Relaxed structures: Ibam Ba2ZnAs2(010) on F-43m AgI(110)

2 cells of Ba2ZnAs2(010) on 3 of AgI(110), with [001] along [001]; the film is strained by +0.4% and −0.5% in the plane and +0.1% along its normal. The learned potential PET-MAD placed the film on the substrate, for up to three pairs of terminations. DFT then relaxed up to 6 Å on each side of the interface, with the rest of the substrate held and the rest of the film rigid, and the same atoms of each slab alone.

The interface (24 Ag, 32 As, 32 Ba, 24 I and 16 Zn atoms), relaxed in r2SCAN+rVV10:
128
Lattice="0 6.5123 0 -13.8147 0 0 0 0 56" pbc="T T F"
I -9.605 1.716 6.723
I -5 1.716 6.723
I -0.395 1.716 6.723
Ag -11.945 2.559 8.053
Ag -7.34 2.559 8.053
Ag -2.735 2.559 8.053
Ag -13.541 0.201 8.95
Ag -8.937 0.201 8.95
Ag -4.332 0.201 8.95
I -11.331 5.031 9.23
I -6.726 5.031 9.23
I -2.121 5.031 9.23
I -9.21 1.628 11.429
I -4.605 1.628 11.429
I 0 1.628 11.429
Ag -11.512 3.256 11.429
Ag -6.907 3.256 11.429
Ag -2.302 3.256 11.429
Ag -9.21 0 13.731
Ag -4.605 0 13.731
Ag 0 0 13.731
I -11.512 4.884 13.731
I -6.907 4.884 13.731
I -2.302 4.884 13.731
I -9.21 1.628 16.034
I -4.605 1.628 16.034
I 0 1.628 16.034
Ag -11.512 3.256 16.034
Ag -6.907 3.256 16.034
Ag -2.302 3.256 16.034
Ag -9.21 0 18.336
Ag -4.605 0 18.336
Ag 0 0 18.336
I -11.512 4.884 18.336
I -6.907 4.884 18.336
I -2.302 4.884 18.336
Ag -7.545 2.573 19.864
Ag -2.726 3.069 20.506
Ag -11.7 3.165 20.645
I -5.032 1.509 20.7
I -0.321 1.635 20.684
I -9.671 1.224 20.936
Ag -4.973 4.984 20.928
I -7.446 4.55 22.173
I -2.66 5.1 22.49
I -12.207 5.108 22.59
Ag -0.623 0.529 23.382
Ag -8.226 0.491 23.489
Ba -0.317 3.701 25.229
Ba -4.22 0.391 25.253
Ba -11.213 0.416 25.42
Ba -7.148 3.651 25.461
As -0.822 0.461 25.914
As -10.561 3.631 25.935
As -3.74 3.624 25.927
As -7.71 0.442 25.95
Zn -2.328 2.084 27.313
Zn -2.346 5.224 27.306
Zn -9.229 2.075 27.385
Zn -9.242 5.236 27.364
As -3.658 0.392 28.703
As -0.88 3.673 28.699
As -10.577 0.393 28.761
As -7.777 3.671 28.783
Ba -7.071 0.397 29.166
Ba -0.2 0.402 29.15
Ba -11.379 3.656 29.165
Ba -4.435 3.651 29.186
Ba -10.539 0.405 32.144
Ba -3.632 0.405 32.144
Ba -7.848 3.652 32.142
Ba -0.941 3.652 32.142
As -7.114 0.381 32.556
As -0.207 0.381 32.556
As -11.277 3.673 32.553
As -4.369 3.673 32.553
Zn -12.647 2.029 34.006
Zn -5.74 2.029 34.006
Zn -12.645 5.283 34.018
Zn -5.738 5.283 34.018
As -11.271 0.416 35.466
As -4.364 0.416 35.466
As -7.113 3.639 35.466
As -0.206 3.639 35.466
Ba -7.847 0.397 35.879
Ba -0.94 0.397 35.879
Ba -10.538 3.659 35.88
Ba -3.63 3.659 35.88
Ba -11.302 0.396 38.87
Ba -4.394 0.396 38.87
Ba -7.085 3.661 38.872
Ba -0.178 3.661 38.872
As -7.823 0.417 39.282
As -0.915 0.417 39.282
As -10.568 3.637 39.284
As -3.66 3.637 39.284
Zn -9.192 2.027 40.746
Zn -2.284 2.027 40.746
Zn -9.194 5.285 40.734
Zn -2.286 5.285 40.734
As -10.567 0.383 42.195
As -3.66 0.383 42.195
As -7.817 3.672 42.194
As -0.91 3.672 42.194
Ba -7.084 0.403 42.609
Ba -0.177 0.403 42.609
Ba -11.301 3.653 42.608
Ba -4.393 3.653 42.608
Ba -10.523 0.401 45.56
Ba -3.615 0.401 45.56
Ba -7.868 3.662 45.556
Ba -0.961 3.662 45.556
As -7.141 0.401 46.007
As -0.234 0.401 46.007
As -11.251 3.655 46.005
As -4.344 3.655 46.005
Zn -12.651 2.032 47.392
Zn -5.744 2.032 47.392
Zn -12.648 5.287 47.392
Zn -5.741 5.287 47.392
As -11.257 0.4 48.847
As -4.35 0.4 48.847
As -7.134 3.658 48.846
As -0.226 3.658 48.846
Ba -7.723 0.402 49.301
Ba -0.816 0.402 49.301
Ba -10.664 3.657 49.3
Ba -3.757 3.657 49.3

The strained slab of Ibam Ba2ZnAs2(010) alone (32 As, 32 Ba and 16 Zn atoms), relaxed in r2SCAN+rVV10:
80
Lattice="0 6.5123 0 -13.8147 0 0 0 0 38.4" pbc="T T F"
Ba -11.156 0.397 7.289
Ba -4.249 0.397 7.289
Ba -7.149 3.652 7.288
Ba -0.241 3.652 7.289
As -7.731 0.396 7.717
As -0.824 0.396 7.716
As -10.572 3.654 7.716
As -3.665 3.653 7.715
Zn -9.152 2.024 9.158
Zn -2.245 2.025 9.158
Zn -9.152 5.281 9.158
Zn -2.244 5.281 9.157
As -10.549 0.398 10.569
As -3.641 0.398 10.569
As -7.756 3.652 10.569
As -0.849 3.652 10.568
Ba -7.026 0.396 10.984
Ba -0.119 0.396 10.984
Ba -11.279 3.655 10.982
Ba -4.372 3.655 10.982
Ba -10.5 0.405 13.97
Ba -3.592 0.405 13.97
Ba -7.809 3.651 13.968
Ba -0.901 3.651 13.968
As -7.075 0.381 14.383
As -0.167 0.381 14.383
As -11.237 3.673 14.38
As -4.33 3.673 14.38
Zn -12.608 2.028 15.832
Zn -5.701 2.028 15.832
Zn -12.606 5.283 15.844
Zn -5.699 5.283 15.844
As -11.232 0.416 17.292
As -4.324 0.416 17.292
As -7.074 3.639 17.293
As -0.167 3.639 17.293
Ba -7.808 0.397 17.706
Ba -0.9 0.397 17.706
Ba -10.498 3.659 17.707
Ba -3.591 3.659 17.707
Ba -11.262 0.395 20.696
Ba -4.355 0.395 20.696
Ba -7.046 3.661 20.698
Ba -0.139 3.661 20.698
As -7.783 0.417 21.108
As -0.876 0.417 21.108
As -10.528 3.637 21.111
As -3.621 3.637 21.111
Zn -9.152 2.027 22.572
Zn -2.245 2.027 22.572
Zn -9.154 5.284 22.561
Zn -2.247 5.284 22.561
As -10.528 0.382 24.021
As -3.62 0.382 24.021
As -7.778 3.672 24.02
As -0.871 3.672 24.02
Ba -7.045 0.402 24.435
Ba -0.137 0.402 24.435
Ba -11.261 3.653 24.434
Ba -4.354 3.653 24.434
Ba -10.483 0.401 27.387
Ba -3.576 0.401 27.387
Ba -7.829 3.661 27.382
Ba -0.921 3.661 27.382
As -7.102 0.401 27.833
As -0.195 0.401 27.833
As -11.212 3.655 27.831
As -4.305 3.655 27.831
Zn -12.612 2.031 29.219
Zn -5.704 2.031 29.219
Zn -12.609 5.287 29.218
Zn -5.701 5.287 29.218
As -11.218 0.399 30.673
As -4.311 0.399 30.673
As -7.095 3.658 30.672
As -0.187 3.658 30.672
Ba -7.684 0.402 31.127
Ba -0.777 0.402 31.127
Ba -10.625 3.656 31.126
Ba -3.717 3.656 31.126
